Relaxed structures from a DFT study of these cases:
- interstitial N in IrSi (Pnma)
- a neutral Ir vacancy in IrSi (Pnma)
- N trapped at a vacancy of Ir in IrSi (Pnma)
- a neutral Si vacancy in IrSi (Pnma)
- N trapped at a vacancy of Si in IrSi (Pnma)
- N migration by the interstitial mechanism in IrSi (Pnma)

They can include metastable forms, forms that only their symmetry keeps from distorting, and reference structures, such as a clean host or a free molecule. Many lattices were held, and may come from another functional. Learned potentials proposed many of the starting structures, and made any amorphous part.

A supercell (48 Ir, 1 N and 48 Si atoms), relaxed in r2SCAN:
97
Lattice="0 9.7849 6.2728 0 -9.7849 6.2728 11.097 0 6.2728" pbc="T T T"
Ir 0 0.872 1.251
Si 0.992 -2.449 3.529
Si 0.992 0.819 3.529
Si 1.009 4.083 3.505
Ir 2.76 -4.126 4.391
Ir 2.76 2.496 4.391
Ir 2.767 -0.815 4.527
Ir 5.548 -0.815 4.987
Ir 5.54 2.462 4.981
Si 3.814 -2.528 5.849
Si 3.814 0.898 5.849
Si 3.803 -5.716 5.887
Si 9.327 0.818 5.863
Si 3.803 4.086 5.888
Si 1.767 -4.149 6.593
Si 1.767 2.518 6.593
Si 1.776 -7.34 6.671
Si 7.304 -0.815 6.679
Si 7.313 2.44 6.681
Si 1.776 5.71 6.671
N 0.533 -0.815 6.903
Si 2.246 -0.815 6.889
Ir 0.002 -5.639 7.549
Ir 0.002 4.009 7.549
Ir 0.001 7.284 7.524
Ir 5.566 -5.708 7.564
Ir 0.023 -2.688 7.558
Ir 5.564 -2.472 7.56
Ir 5.565 0.842 7.56
Ir 0.023 1.057 7.558
Ir 5.566 4.078 7.564
Ir 2.768 -9 8.129
Ir 2.794 -5.713 8.114
Ir 8.333 -2.437 8.129
Ir 8.333 0.807 8.129
Ir 2.794 4.082 8.114
Ir 8.32 4.074 8.13
Ir 2.768 7.371 8.128
Ir 2.811 -2.68 8.156
Ir 2.811 1.049 8.155
Si 10.1 -0.815 8.938
Si 4.55 -7.354 8.993
Si 4.585 -4.109 9.046
Si 10.075 -4.09 8.997
Si 4.513 -0.815 8.972
Si 4.585 2.478 9.046
Si 10.074 2.461 8.997
Si 4.549 5.724 8.992
Si 4.515 8.97 9.046
Si 6.55 -8.977 9.809
Si 6.546 -5.707 9.805
Si 1.023 -2.505 9.827
Si 6.559 -2.444 9.809
Si 6.559 0.814 9.809
Si 1.022 0.875 9.826
Si 1.009 4.071 9.778
Si 6.546 4.077 9.806
Si 6.549 7.347 9.808
Ir 8.289 -7.326 10.709
Ir 2.765 -4.121 10.71
Ir 8.295 -4.125 10.689
Ir 2.764 -0.812 10.65
Ir 8.324 -0.816 10.697
Ir 2.765 2.489 10.71
Ir 8.295 2.495 10.689
Ir 8.289 5.697 10.71
Ir 8.324 8.97 10.711
Ir 11.071 -4.107 11.217
Ir 0.01 -0.815 11.182
Ir 5.534 -0.815 11.235
Ir 11.063 -0.815 11.207
Ir 11.071 2.477 11.217
Ir 11.071 -7.284 11.27
Ir 5.538 -4.076 11.276
Ir 5.538 2.445 11.276
Ir 5.54 5.694 11.254
Ir 11.071 5.654 11.271
Si 9.275 -2.498 12.118
Si 3.77 -2.443 12.128
Si 3.771 0.814 12.13
Si 9.275 0.867 12.117
Si 9.327 7.337 12.136
Si 9.306 -5.706 12.168
Si 9.306 4.076 12.167
Si 1.739 -0.815 12.92
Si 7.3 -0.816 12.91
Si 7.305 -4.068 12.964
Si 7.306 2.438 12.965
Si 7.313 5.715 12.953
Ir 5.545 -2.408 13.83
Ir 5.546 0.778 13.831
Ir 8.33 -2.397 14.384
Ir 8.33 0.766 14.384
Ir 8.32 4.083 14.403
Si 10.023 -4.125 15.349
Si 10.066 -0.816 15.253
Si 10.022 2.495 15.348

A supercell (47 Ir, 1 N and 48 Si atoms), relaxed in r2SCAN:
96
Lattice="0 9.7849 6.2728 0 -9.7849 6.2728 11.097 0 6.2728" pbc="T T T"
N 0.419 0.815 2.448
Si 1.003 -2.493 3.493
Si 1.003 4.123 3.493
Si 1.073 0.815 4.088
Ir 2.786 -4.077 4.426
Ir 2.761 -0.955 4.42
Ir 2.761 2.585 4.42
Ir 5.528 -0.819 4.976
Ir 5.528 2.45 4.976
Ir 0.008 -1.035 5.085
Ir 0.009 2.665 5.085
Si 3.737 0.815 5.808
Si 3.817 -5.696 5.886
Si 3.829 -2.49 5.915
Si 9.446 0.816 5.924
Si 3.829 4.12 5.915
Si 1.756 -4.08 6.631
Si 7.314 -0.769 6.643
Si 7.314 2.398 6.643
Si 1.756 5.71 6.631
Si 1.758 -7.249 6.666
Si 1.781 -0.882 6.722
Si 1.781 2.511 6.723
Ir 5.541 0.815 7.532
Ir 0.017 -5.702 7.558
Ir 5.579 -5.747 7.554
Ir 0 -2.525 7.596
Ir 5.58 -2.371 7.584
Ir 0.005 0.813 7.565
Ir 5.58 4.001 7.584
Ir 0.001 4.156 7.596
Ir 0.016 7.332 7.557
Ir 2.505 -8.97 8.052
Ir 2.813 -5.627 8.129
Ir 2.805 -2.532 8.13
Ir 8.348 -2.36 8.112
Ir 2.752 0.814 8.106
Ir 8.42 0.815 8.113
Ir 8.348 3.989 8.112
Ir 2.805 4.163 8.13
Ir 2.813 7.257 8.129
Si 10.303 -0.6 8.878
Si 10.303 2.229 8.878
Si 4.498 -7.32 9.01
Si 4.606 -4.069 9.009
Si 10.034 -4.045 9.023
Si 4.524 -0.793 9.02
Si 4.523 2.422 9.02
Si 4.607 5.7 9.008
Si 4.499 8.95 9.009
Si 6.515 -8.97 9.778
Si 6.565 -5.727 9.807
Si 1.015 -2.483 9.785
Si 6.587 -2.415 9.836
Si 1.009 0.815 9.844
Si 6.589 0.815 9.769
Si 6.587 4.044 9.835
Si 1.015 4.113 9.785
Si 6.565 7.356 9.807
Ir 8.309 -7.42 10.673
Ir 2.786 -4.078 10.699
Ir 8.306 -4.107 10.703
Ir 2.752 -0.897 10.681
Ir 8.359 -0.758 10.655
Ir 8.359 2.388 10.655
Ir 2.752 2.527 10.68
Ir 8.306 5.735 10.703
Ir 8.309 9.051 10.674
Ir 11.083 -7.308 11.286
Ir 5.568 -4.085 11.277
Ir 11.069 -4.104 11.263
Ir 5.534 -0.762 11.26
Ir 5.534 2.393 11.26
Ir 5.568 5.713 11.277
Ir 11.069 5.734 11.263
Si 9.315 -5.758 12.146
Si 9.282 -2.46 12.147
Si 3.674 0.815 12.124
Si 9.441 0.815 12.108
Si 9.283 4.089 12.147
Si 9.315 7.388 12.145
Si 3.817 -2.459 12.159
Si 1.758 -0.906 12.939
Si 7.323 -0.797 12.892
Si 7.322 2.427 12.892
Si 7.331 -4.113 13
Si 7.331 5.742 12.999
Ir 5.579 -2.407 13.827
Ir 5.412 0.815 13.859
Ir 8.286 0.815 14.34
Ir 8.325 -2.402 14.387
Ir 8.326 4.032 14.387
Si 10.034 -4.109 15.296
Si 10.088 -0.816 15.264
Si 10.089 2.445 15.262
Ir 11.083 -0.847 17.559

A supercell (48 Ir, 1 N and 47 Si atoms), relaxed in r2SCAN:
96
Lattice="0 9.7849 6.2728 0 -9.7849 6.2728 11.097 0 6.2728" pbc="T T T"
Si 1.01 -2.431 3.541
Si 0.905 0.889 3.562
N 1.992 4.063 3.816
Ir 0.222 3.28 4.292
Ir 2.757 -4.064 4.409
Ir 2.752 -0.733 4.435
Ir 2.747 2.279 4.386
Ir 0.022 -7.341 4.979
Ir 0.004 -4.096 4.959
Ir 5.537 -0.813 4.984
Ir 5.551 2.452 4.978
Si 9.309 0.798 5.838
Si 3.776 -5.706 5.858
Si 3.759 -2.417 5.86
Si 3.837 0.788 5.932
Si 3.794 4.062 5.85
Si 1.682 2.385 6.585
Si 1.776 -7.35 6.715
Si 1.79 -4.079 6.681
Si 1.736 -0.78 6.673
Si 7.301 -0.838 6.651
Si 7.345 2.456 6.724
Si 1.747 5.733 6.731
Ir 0.032 3.99 7.445
Ir 0.018 -2.517 7.549
Ir 11.09 0.737 7.527
Ir 0.003 0.845 7.524
Ir 0.003 -5.692 7.626
Ir 5.539 -5.712 7.561
Ir 5.553 -2.404 7.556
Ir 5.575 0.809 7.58
Ir 5.548 4.088 7.566
Ir 0.021 7.438 7.593
Ir 2.771 -9.021 8.118
Ir 8.33 -2.452 8.131
Ir 2.788 -2.392 8.091
Ir 8.323 0.724 8.14
Ir 2.792 0.845 8.141
Ir 2.772 3.98 8.073
Ir 8.32 4.185 8.123
Ir 2.795 7.388 8.147
Ir 2.772 -5.699 8.176
Si 9.975 2.403 8.838
Si 4.6 -7.398 8.976
Si 10.128 -4.084 8.962
Si 4.558 -4.042 8.984
Si 4.55 -0.803 9.033
Si 4.574 2.449 9.025
Si 4.508 5.707 8.995
Si 4.538 8.979 9.029
Si 10.075 -0.812 9.066
Si 1 -2.439 9.74
Si 6.593 -8.976 9.816
Si 6.565 -5.717 9.783
Si 6.544 -2.462 9.812
Si 1.008 0.812 9.81
Si 6.587 0.809 9.848
Si 1.03 4.053 9.781
Si 6.549 4.126 9.814
Si 6.534 7.341 9.788
Ir 8.338 -7.277 10.719
Ir 8.312 -4.106 10.681
Ir 2.684 -3.912 10.697
Ir 2.768 -0.888 10.693
Ir 8.305 -0.88 10.701
Ir 2.811 2.412 10.723
Ir 8.448 2.533 10.699
Ir 8.263 5.795 10.695
Ir 8.301 8.908 10.68
Ir 5.506 -4.126 11.242
Ir 5.546 -0.83 11.268
Ir 11.07 -0.832 11.281
Ir 5.618 2.474 11.256
Ir 5.503 5.733 11.27
Ir 11.005 5.92 11.359
Si 9.334 -2.485 12.149
Si 9.358 0.819 12.08
Si 9.381 4.146 12.091
Si 9.375 -5.682 12.185
Si 3.818 -2.429 12.201
Si 3.797 0.79 12.156
Si 9.309 7.374 12.21
Si 7.291 -4.061 12.9
Si 1.767 -0.815 12.913
Si 7.348 -0.827 12.929
Si 7.289 5.722 12.937
Si 7.369 2.45 12.951
Ir 5.569 -2.438 13.835
Ir 5.583 0.761 13.82
Ir 8.338 -2.468 14.377
Ir 8.35 0.787 14.399
Ir 8.347 4.116 14.373
Si 10.082 -0.844 15.248
Si 10.08 2.448 15.276
Si 10.106 -4.104 15.368
Ir 11.078 -0.863 17.499

A supercell (48 Ir, 1 N and 47 Si atoms), relaxed in r2SCAN:
96
Lattice="0 9.7849 6.2728 0 -9.7849 6.2728 11.097 0 6.2728" pbc="T T T"
Ir 0.009 0.941 1.302
Si 1.02 -2.395 3.506
Si 0.958 0.84 3.534
N 2.02 4.077 3.796
Ir 2.759 -4.04 4.437
Ir 2.769 -0.752 4.43
Ir 2.701 2.311 4.41
Ir 5.562 -0.817 5
Ir 5.51 2.462 4.967
Si 3.775 -5.707 5.846
Si 3.789 -2.426 5.88
Si 3.825 0.788 5.924
Si 9.321 0.821 5.875
Si 3.77 4.077 5.865
Si 7.306 2.477 6.623
Si 1.778 -7.32 6.681
Si 1.778 -4.095 6.681
Si 1.749 -0.848 6.667
Si 7.356 -0.785 6.708
Si 1.748 2.422 6.711
Si 1.748 5.732 6.711
Ir 0.003 -5.708 7.439
Ir 5.531 -5.706 7.558
Ir 0.009 -2.572 7.575
Ir 5.574 -2.403 7.561
Ir 0.016 0.738 7.566
Ir 5.578 0.847 7.574
Ir 0.014 4.075 7.577
Ir 5.543 4.078 7.557
Ir 0.016 7.421 7.566
Ir 2.789 -8.984 8.117
Ir 8.346 -2.471 8.107
Ir 2.789 -2.431 8.118
Ir 2.793 0.773 8.131
Ir 8.346 0.936 8.127
Ir 2.771 4.077 8.119
Ir 8.332 4.078 8.092
Ir 2.793 7.382 8.131
Ir 2.782 -5.708 8.192
Si 4.575 -7.381 8.985
Si 10.112 -4.052 8.991
Si 4.574 -4.034 8.986
Si 4.56 -0.806 9.029
Si 10.063 -0.749 8.988
Si 4.521 2.452 9.02
Si 4.521 5.703 9.02
Si 4.56 8.96 9.029
Si 10.137 2.568 9.073
Si 6.572 -8.98 9.809
Si 6.557 -5.707 9.791
Si 0.957 -2.471 9.807
Si 6.572 -2.436 9.809
Si 1.02 0.765 9.778
Si 6.573 0.83 9.822
Si 0.971 4.077 9.848
Si 6.537 4.078 9.796
Si 6.573 7.325 9.822
Ir 8.305 -7.345 10.673
Ir 8.305 -4.071 10.673
Ir 2.7 -3.942 10.683
Ir 2.769 -0.878 10.703
Ir 8.324 -0.791 10.698
Ir 2.759 2.41 10.709
Ir 8.283 2.499 10.69
Ir 8.284 5.657 10.69
Ir 8.324 8.945 10.698
Ir 11.088 -7.445 11.225
Ir 5.51 -4.093 11.24
Ir 11.089 -3.971 11.225
Ir 5.562 -0.814 11.272
Ir 11.079 -0.827 11.259
Ir 5.524 2.449 11.268
Ir 11.025 2.462 11.337
Ir 5.524 5.707 11.267
Ir 11.024 5.692 11.338
Si 9.362 -5.708 12.085
Si 9.321 -2.451 12.147
Si 9.347 0.86 12.13
Si 9.347 7.295 12.131
Si 3.825 -2.418 12.197
Si 3.789 0.795 12.153
Si 9.348 4.077 12.175
Si 7.306 -4.107 12.895
Si 1.749 -0.782 12.939
Si 7.301 2.45 12.943
Si 7.301 5.705 12.943
Si 7.356 -0.845 12.981
Ir 5.578 -2.477 13.847
Ir 5.574 0.771 13.834
Ir 8.346 -2.566 14.399
Ir 8.346 0.84 14.379
Ir 8.325 4.077 14.386
Si 10.137 -4.199 15.345
Si 10.064 -0.88 15.26
Si 10.11 2.421 15.266
Ir 11.079 -0.803 17.531

A supercell (48 Ir, 1 N and 47 Si atoms), relaxed in r2SCAN:
96
Lattice="0 9.7849 6.2728 0 -9.7849 6.2728 11.097 0 6.2728" pbc="T T T"
Si 1.024 -2.416 3.502
Si 0.93 0.851 3.605
N 1.822 3.951 3.838
Ir 2.756 -4.055 4.442
Ir 2.76 -0.786 4.442
Ir 2.792 2.269 4.401
Ir 0.182 2.951 4.761
Ir 0.004 -7.486 4.95
Ir 5.551 -0.826 5.002
Ir 5.551 2.373 4.97
Si 3.767 -5.711 5.883
Si 3.771 -2.435 5.892
Si 3.825 0.748 5.947
Si 9.325 0.787 5.889
Si 3.792 4.046 5.851
Si 7.313 2.461 6.643
Si 1.765 -7.346 6.686
Si 1.786 -4.107 6.68
Si 1.713 -0.833 6.704
Si 7.326 -0.789 6.71
Si 1.77 2.443 6.665
Si 1.736 5.72 6.718
Ir 0.018 0.912 7.468
Ir 5.513 -5.708 7.578
Ir 0.007 -2.623 7.552
Ir 5.551 -2.437 7.574
Ir 5.568 0.844 7.595
Ir 11.091 0.893 7.593
Ir 0.014 4.04 7.552
Ir 5.548 4.088 7.551
Ir 0.01 7.459 7.579
Ir 2.772 -8.998 8.121
Ir 8.327 -2.46 8.116
Ir 2.779 -2.442 8.119
Ir 2.782 0.813 8.136
Ir 8.335 0.905 8.149
Ir 2.775 4.059 8.125
Ir 8.322 4.089 8.095
Ir 2.787 7.363 8.128
Ir 2.727 -5.749 8.223
Si 4.589 -7.404 8.98
Si 4.526 -4.067 9.008
Si 10.118 -4.052 8.973
Si 4.553 -0.808 9.026
Si 10.065 -0.757 9.029
Si 4.551 2.462 9.034
Si 10.126 2.572 8.981
Si 4.512 5.701 9.02
Si 4.536 8.957 9.022
Si 6.586 -9.017 9.779
Si 6.546 -5.732 9.822
Si 0.978 -2.486 9.759
Si 6.542 -2.454 9.805
Si 1.023 0.761 9.76
Si 0.979 4.055 9.845
Si 6.55 4.112 9.803
Si 6.557 7.335 9.8
Si 6.589 0.827 9.854
Ir 8.322 -7.393 10.682
Ir 8.293 -4.066 10.669
Ir 2.65 -4.018 10.698
Ir 2.773 -0.893 10.694
Ir 8.316 -0.848 10.691
Ir 2.794 2.422 10.73
Ir 8.41 2.556 10.714
Ir 8.269 5.737 10.694
Ir 8.32 8.942 10.678
Ir 11.085 -3.998 11.2
Ir 5.491 -4.097 11.25
Ir 11.066 -0.896 11.301
Ir 5.555 -0.831 11.269
Ir 5.59 2.481 11.267
Ir 5.513 5.729 11.275
Ir 10.991 5.825 11.357
Si 9.337 -5.716 12.064
Si 3.789 0.782 12.146
Si 9.36 0.847 12.065
Si 3.8 -2.453 12.178
Si 9.316 -2.479 12.153
Si 9.346 4.143 12.178
Si 9.309 7.358 12.177
Si 7.298 -4.099 12.892
Si 1.757 -0.797 12.922
Si 7.344 2.457 12.946
Si 7.352 -0.846 12.952
Si 7.284 5.717 12.952
Ir 11.086 -5.678 13.666
Ir 5.564 -2.475 13.841
Ir 5.576 0.755 13.817
Ir 8.338 -2.538 14.381
Ir 8.356 0.816 14.36
Ir 8.316 4.096 14.4
Si 10.094 -0.847 15.18
Si 10.103 -4.186 15.346
Si 10.079 2.439 15.283
Ir 11.084 -0.855 17.484
